Relaxed structures from a DFT study of the reaction Mo((CH3)3CN)* → Mo* + (CH3)3CN* on Mo(110) precovered with 10.7 O per nm²

They can include metastable forms and reference structures, such as a clean host or a free molecule. Learned potentials proposed many of the starting structures, and made any amorphous part.

A slab (Mo64O12), relaxed in rev-vdW-DF2 with the first 32 atoms held:
76
Lattice="10.9074 0 0 -3.6358 10.2836 0 0 0 25" pbc="T T F"
Mo 0 0 6
Mo 2.727 0 6
Mo 5.454 0 6
Mo 8.181 0 6
Mo -0.909 2.571 6
Mo 1.818 2.571 6
Mo 4.545 2.571 6
Mo 7.272 2.571 6
Mo -1.818 5.142 6
Mo 0.909 5.142 6
Mo 3.636 5.142 6
Mo 6.363 5.142 6
Mo -2.727 7.713 6
Mo 0 7.713 6
Mo 2.727 7.713 6
Mo 5.454 7.713 6
Mo 0.909 1.285 8.226
Mo 3.636 1.285 8.226
Mo 6.363 1.285 8.226
Mo 9.089 1.285 8.226
Mo 0 3.856 8.226
Mo 2.727 3.856 8.226
Mo 5.454 3.856 8.226
Mo 8.181 3.856 8.226
Mo -0.909 6.427 8.226
Mo 1.818 6.427 8.226
Mo 4.545 6.427 8.226
Mo 7.272 6.427 8.226
Mo -1.818 8.998 8.226
Mo 0.909 8.998 8.226
Mo 3.636 8.998 8.226
Mo 6.363 8.998 8.226
Mo -0.872 2.543 10.446
Mo 1.844 2.555 10.41
Mo 4.559 2.545 10.457
Mo 7.296 2.549 10.465
Mo -1.781 5.107 10.481
Mo 0.933 5.111 10.488
Mo 3.647 5.122 10.474
Mo 6.384 5.119 10.489
Mo -2.706 7.701 10.482
Mo 0.028 7.695 10.476
Mo 2.737 7.707 10.489
Mo 5.467 7.701 10.483
Mo -3.607 10.277 10.464
Mo -0.884 10.274 10.469
Mo 1.845 10.264 10.46
Mo 4.56 10.277 10.49
Mo 3.616 1.289 12.584
Mo 0.169 3.756 12.643
Mo 5.575 3.86 12.649
Mo 0.934 1.236 12.669
Mo 9.137 1.187 12.659
Mo 6.362 1.295 12.74
Mo 8.374 3.734 12.725
Mo 2.903 3.83 12.666
Mo -0.787 6.349 12.732
Mo 7.403 6.339 12.727
Mo 1.952 6.415 12.732
Mo 4.66 6.414 12.738
Mo -1.798 8.862 12.656
Mo 6.405 8.897 12.725
Mo 3.677 8.951 12.739
Mo 0.897 8.989 12.754
O 0.554 5.311 13.842
O 10.517 0.319 13.86
O 4.87 0.417 13.862
O 7.727 0.363 13.872
O 6.887 2.933 13.862
O 3.266 5.387 13.889
O 5.973 5.435 13.885
O 8.742 5.366 13.89
O -0.49 8.019 13.903
O 4.997 8.025 13.942
O 7.736 7.987 13.9
O 2.24 8.05 13.919
